Relaxed surfaces of Mo3As (Pm-3n)

Miller indices refer to the conventional cell with roughly a = 4.9 Å. A slab's termination, or an adsorbate's site, needn't be the most stable one. Unless it was free, the lattice is the bulk crystal's, which may come from another functional.

A (110) slab (6 As and 18 Mo atoms), relaxed in r2SCAN:
24
Lattice="4.9347 0 0 0 6.9787 0 0 0 25.0481" pbc="T T F"
As 2.467 6.894 7.395
Mo 0 6.445 8.215
Mo 2.467 4.246 8.314
Mo 1.257 1.733 9.179
Mo 3.677 1.733 9.179
Mo 0 4.369 9.668
Mo 2.467 6.013 9.885
As 2.467 3.497 10.825
As 0 6.918 10.811
Mo 0 2.663 11.602
Mo 2.467 0.872 11.701
Mo 1.234 5.213 12.524
Mo 3.701 5.213 12.524
Mo 0 0.872 13.347
Mo 2.467 2.663 13.446
As 0 3.497 14.223
As 2.467 6.918 14.237
Mo 0 6.013 15.163
Mo 2.467 4.369 15.38
Mo 1.21 1.733 15.869
Mo 3.725 1.733 15.869
Mo 0 4.246 16.734
Mo 2.467 6.445 16.833
As 0 6.894 17.653

A (110) slab (6 As and 18 Mo atoms), relaxed in r2SCAN with the first 8 atoms held:
24
Lattice="4.9347 0 0 0 6.9787 0 0 0 24.1757" pbc="T T F"
As 2.467 0 10.779
As 0 3.489 10.779
Mo 2.467 4.362 11.652
Mo 0 6.106 11.652
Mo 1.234 1.745 12.524
Mo 3.701 1.745 12.524
Mo 0 4.362 13.396
Mo 2.467 6.106 13.396
As 0 0.036 7.394
As 2.467 3.453 7.394
Mo 2.467 0.714 8.203
Mo 0 2.776 8.203
Mo 1.234 5.234 9.101
Mo 3.701 5.234 9.101
Mo 0 0.943 9.868
Mo 2.467 2.546 9.868
As 0 0.038 14.197
As 2.467 3.452 14.197
Mo 2.467 0.914 15.321
Mo 0 2.575 15.321
Mo 1.234 5.234 15.824
Mo 3.701 5.234 15.824
Mo 0 0.614 16.692
Mo 2.467 2.876 16.692

A (100) slab (12 As and 36 Mo atoms), relaxed in r2SCAN:
48
Lattice="6.9787 0 0 0 6.9787 0 0 0 29.3841" pbc="T T F"
Mo 1.745 1.745 7.626
As 3.554 3.554 8.345
As 6.914 6.914 8.345
Mo 4.347 0.924 8.719
Mo 6.121 2.566 8.719
Mo 0.924 4.347 8.719
Mo 2.566 6.121 8.719
Mo 5.234 5.234 9.443
Mo 1.745 1.745 9.856
Mo 6.132 0.874 11.012
Mo 4.336 2.616 11.012
As 6.947 3.521 11.035
Mo 2.616 4.336 11.012
Mo 0.874 6.132 11.012
As 3.521 6.947 11.035
Mo 5.234 5.234 12.015
Mo 1.745 1.745 12.353
As 3.521 3.521 13.448
As 6.947 6.947 13.448
Mo 4.357 0.874 13.481
Mo 6.112 2.615 13.481
Mo 0.874 4.357 13.481
Mo 2.615 6.112 13.481
Mo 5.234 5.234 14.617
Mo 1.745 1.745 14.767
As 3.458 0.032 15.936
Mo 6.105 0.867 15.903
Mo 4.364 2.622 15.903
As 0.032 3.458 15.936
Mo 2.622 4.364 15.903
Mo 0.867 6.105 15.903
Mo 5.234 5.234 17.031
Mo 1.745 1.745 17.369
As 0.032 0.032 18.349
As 3.458 3.458 18.349
Mo 4.363 0.846 18.372
Mo 6.105 2.643 18.372
Mo 0.846 4.363 18.372
Mo 2.643 6.105 18.372
Mo 5.234 5.234 19.529
Mo 1.745 1.745 19.941
Mo 6.055 0.858 20.665
Mo 4.413 2.632 20.665
Mo 2.632 4.413 20.665
Mo 0.858 6.055 20.665
As 3.425 0.065 21.039
As 0.065 3.425 21.039
Mo 5.234 5.234 21.758

A (211) slab (12 As and 36 Mo atoms), relaxed in r2SCAN:
48
Lattice="6.9787 0 0 0 8.5472 0 0 0 25.6602" pbc="T T F"
Mo 2.461 3.737 7.559
Mo 4.518 8.011 7.559
As 6.85 2.777 7.714
As 0.128 7.05 7.714
Mo 1.79 0.691 7.851
Mo 5.189 4.965 7.851
Mo 4.187 2.28 8.321
Mo 2.792 6.554 8.321
Mo 6.007 0.736 9.296
Mo 0.971 5.01 9.296
Mo 1.677 2.064 9.769
Mo 5.302 6.338 9.769
As 3.476 0.01 9.867
As 3.503 4.284 9.867
Mo 6.19 3.569 10.309
Mo 0.788 7.843 10.309
Mo 4.371 2.167 11.295
Mo 2.607 6.44 11.295
As 0 1.417 11.832
Mo 1.751 3.569 11.842
As 0 5.691 11.832
Mo 5.227 7.843 11.842
Mo 2.607 0.734 12.309
Mo 4.372 5.007 12.309
Mo 6.096 3.54 13.351
Mo 0.882 7.814 13.351
Mo 5.241 0.704 13.818
As 3.489 2.856 13.829
Mo 1.738 4.978 13.818
As 3.489 7.13 13.829
Mo 0.882 2.107 14.366
Mo 6.097 6.38 14.366
Mo 2.701 0.705 15.351
Mo 4.278 4.978 15.351
As 6.965 4.263 15.793
As 0.014 8.537 15.793
Mo 5.166 2.209 15.891
Mo 1.813 6.483 15.891
Mo 2.518 3.538 16.364
Mo 4.461 7.811 16.364
Mo 0.697 1.993 17.339
Mo 6.282 6.267 17.339
Mo 5.279 3.582 17.809
Mo 1.699 7.856 17.809
As 3.361 1.497 17.946
As 3.618 5.77 17.946
Mo 5.95 0.536 18.102
Mo 1.029 4.81 18.102

A (210) slab (20 As and 60 Mo atoms), relaxed in r2SCAN:
80
Lattice="4.9347 0 0 0 22.0687 0 0 0 25.6143" pbc="T T F"
As 0 6.988 7.299
As 0 17.989 7.339
As 0 22.018 7.474
Mo 0 4.624 8.24
As 2.467 14.347 8.238
Mo 0 15.629 8.23
As 2.467 3.308 8.259
Mo 2.467 0.367 8.409
Mo 2.467 6.119 8.404
Mo 2.467 17.208 8.389
Mo 2.467 11.504 8.505
Mo 1.268 8.775 8.647
Mo 3.667 8.775 8.647
Mo 1.249 19.854 8.646
Mo 3.685 19.854 8.646
Mo 0 2.308 8.958
Mo 0 13.331 9.02
Mo 0 11.031 9.9
Mo 0 0.049 10.119
Mo 2.467 1.687 10.497
Mo 2.467 12.712 10.531
Mo 1.222 4.488 10.571
Mo 3.713 4.488 10.571
Mo 2.467 7.077 10.592
Mo 1.227 15.539 10.552
Mo 3.707 15.539 10.552
Mo 2.467 18.123 10.596
As 2.467 9.889 10.712
As 2.467 20.961 10.724
Mo 0 8.843 11.147
Mo 0 19.86 11.169
As 0 2.245 11.64
As 0 13.274 11.646
Mo 0 6.633 12.231
Mo 0 17.653 12.235
Mo 2.467 2.769 12.77
As 2.467 5.517 12.807
Mo 2.467 8.265 12.844
Mo 1.217 11.044 12.772
Mo 3.717 11.044 12.772
Mo 2.467 13.819 12.775
As 2.467 16.552 12.807
Mo 2.467 19.284 12.839
Mo 1.217 22.059 12.842
Mo 3.717 22.059 12.842
Mo 0 4.401 13.383
Mo 0 15.45 13.379
As 0 8.789 13.974
As 0 19.829 13.968
Mo 0 13.243 14.445
Mo 0 2.191 14.467
As 2.467 1.145 14.902
As 2.467 12.142 14.89
Mo 2.467 3.958 15.022
Mo 1.222 6.546 15.043
Mo 3.713 6.546 15.043
Mo 2.467 14.98 15.018
Mo 2.467 9.347 15.117
Mo 1.227 17.564 15.062
Mo 3.707 17.564 15.062
Mo 2.467 20.391 15.084
Mo 0 10.985 15.495
Mo 0 0.004 15.714
Mo 0 19.772 16.594
Mo 0 8.726 16.657
Mo 1.268 2.26 16.968
Mo 3.667 2.26 16.968
Mo 1.249 13.249 16.968
Mo 3.685 13.249 16.968
Mo 2.467 21.599 17.11
Mo 2.467 4.916 17.21
Mo 2.467 10.667 17.205
Mo 2.467 15.895 17.226
Mo 0 6.411 17.375
As 2.467 7.726 17.355
Mo 0 17.474 17.384
As 2.467 18.756 17.377
As 0 11.085 18.14
As 0 4.046 18.315
As 0 15.114 18.275

A (321) slab (16 As and 48 Mo atoms), relaxed in r2SCAN with the first 24 atoms held:
64
Lattice="8.5472 0 0 2.8491 10.6602 0 0 0 25.1308" pbc="T T F"
Mo 4.986 5.52 10.917
Mo 3.561 8.185 10.917
Mo 7.835 1.904 11.247
Mo 9.259 7.234 11.247
As 5.698 9.899 11.247
As 9.972 9.899 11.247
Mo 4.986 0.952 11.576
Mo 3.561 3.617 11.576
Mo 2.137 1.713 12.236
Mo 9.259 4.378 12.236
Mo 6.41 3.426 12.565
As 2.849 6.092 12.565
As 7.123 6.092 12.565
Mo 7.835 8.757 12.565
Mo 4.986 7.805 12.895
Mo 3.561 10.47 12.895
Mo 6.41 0.571 13.555
Mo 10.684 8.566 13.555
As 4.274 2.284 13.884
As 8.547 2.284 13.884
Mo 4.986 4.949 13.884
Mo 6.41 10.279 13.884
Mo 2.137 3.998 14.214
Mo 9.259 6.663 14.214
As 0.047 0.068 7.421
Mo 5.173 2.54 7.587
Mo 2.048 1.83 7.707
Mo 9.389 4.495 7.942
Mo 6.364 5.023 8.297
Mo 8.003 2.611 8.37
As 8.506 6.968 8.545
Mo 3.662 4.032 8.632
As 4.259 6.786 8.572
Mo 5.061 9.416 8.706
Mo 10.58 8.665 8.965
Mo 6.492 0.653 9.078
Mo 3.557 1.234 9.454
Mo 7.864 9.398 9.668
Mo 0.811 0.289 9.922
Mo 2.157 5.679 9.934
As 1.445 3.021 10.016
As 5.708 3.039 10.013
Mo 7.77 4.86 10.245
Mo 6.419 7.465 10.249
Mo 7.841 4.721 14.863
Mo 6.477 7.323 14.89
As 4.278 9.15 15.116
As 8.545 9.124 15.126
Mo 3.511 6.529 15.207
Mo 2.135 1.242 15.394
Mo 6.36 2.793 15.494
Mo 7.93 0.21 15.562
Mo 4.959 0.865 16.074
Mo 3.601 3.601 16.117
Mo 9.121 2.811 16.442
Mo 10.568 8.152 16.522
As 5.776 5.224 16.568
As 1.472 5.375 16.612
Mo 6.298 9.534 16.724
Mo 7.914 7.091 16.823
Mo 4.887 7.692 17.196
Mo 3.623 10.304 17.388
Mo 9.009 9.719 17.565
As 7.248 1.494 17.769

A (310) slab (28 As and 84 Mo atoms), relaxed in r2SCAN:
112
Lattice="4.9347 0 0 0 31.2098 0 0 0 25.5034" pbc="T T F"
As 0 6.837 7.489
As 0 22.529 7.559
Mo 1.24 28.888 7.718
Mo 3.695 28.888 7.718
Mo 2.467 0.393 7.828
Mo 2.467 16.164 7.826
As 2.467 3.155 7.916
As 2.467 18.939 7.929
Mo 0 4.389 8.097
As 0 10.772 8.146
Mo 0 20.057 8.099
As 0 26.507 8.259
Mo 2.467 5.923 8.437
Mo 2.467 21.656 8.441
Mo 0 17.62 8.512
Mo 0 1.99 8.575
As 2.467 13.76 8.646
Mo 1.26 8.511 9.03
Mo 3.674 8.511 9.03
Mo 2.467 11.254 9.128
Mo 1.239 24.201 9.137
Mo 3.695 24.201 9.137
Mo 0 15.203 9.182
Mo 0 30.823 9.216
Mo 2.467 26.831 9.263
As 2.467 29.643 9.837
Mo 0 12.955 9.882
Mo 2.467 1.211 10.025
Mo 2.467 16.817 9.994
Mo 0 28.512 10.24
Mo 1.227 3.978 10.377
Mo 3.708 3.978 10.377
Mo 1.225 19.638 10.366
Mo 3.71 19.638 10.366
Mo 2.467 6.514 10.749
Mo 0 10.544 10.792
Mo 2.467 22.167 10.782
Mo 0 26.167 10.994
As 0 17.238 11.101
As 0 1.592 11.199
As 2.467 9.301 11.215
Mo 2.467 12.116 11.385
As 2.467 24.947 11.376
Mo 0 8.156 11.522
Mo 0 23.779 11.647
Mo 2.467 27.635 11.648
Mo 1.243 14.837 11.798
Mo 3.692 14.837 11.798
Mo 1.235 30.451 12.044
Mo 3.7 30.451 12.044
Mo 0 5.847 12.323
Mo 0 21.457 12.345
Mo 2.467 1.985 12.392
Mo 2.467 17.617 12.355
As 0 12.501 12.571
As 2.467 4.681 12.752
As 2.467 20.286 12.752
As 0 28.072 12.932
Mo 2.467 7.378 13.112
Mo 2.467 22.956 13.148
Mo 0 3.516 13.18
Mo 0 19.115 13.158
Mo 1.235 10.121 13.459
Mo 3.7 10.121 13.459
Mo 1.243 25.736 13.706
Mo 3.692 25.736 13.706
Mo 2.467 12.938 13.856
Mo 0 16.794 13.856
Mo 0 1.207 13.981
As 2.467 15.625 14.127
Mo 2.467 28.457 14.119
As 2.467 0.062 14.289
As 0 7.771 14.305
As 0 23.335 14.402
Mo 0 14.406 14.509
Mo 2.467 18.406 14.721
Mo 0 30.029 14.711
Mo 2.467 2.849 14.755
Mo 1.227 5.385 15.126
Mo 3.708 5.385 15.126
Mo 1.225 20.935 15.137
Mo 3.71 20.935 15.137
Mo 0 12.061 15.264
Mo 2.467 8.152 15.479
Mo 2.467 23.756 15.509
Mo 0 27.618 15.621
As 2.467 10.93 15.666
Mo 2.467 13.742 16.241
Mo 0 9.75 16.288
Mo 0 25.37 16.321
Mo 1.239 16.372 16.366
Mo 3.695 16.372 16.366
Mo 2.467 29.319 16.375
Mo 1.26 0.852 16.473
Mo 3.674 0.852 16.473
Mo 0 7.373 16.928
As 2.467 26.813 16.857
Mo 0 22.952 16.991
Mo 2.467 3.44 17.066
Mo 2.467 18.916 17.062
As 0 14.065 17.245
Mo 0 4.974 17.407
Mo 0 20.516 17.405
As 0 29.8 17.358
As 2.467 6.208 17.588
As 2.467 21.634 17.575
Mo 2.467 8.97 17.676
Mo 2.467 24.408 17.678
Mo 1.24 11.685 17.785
Mo 3.695 11.685 17.785
As 0 18.043 17.944
As 0 2.526 18.014
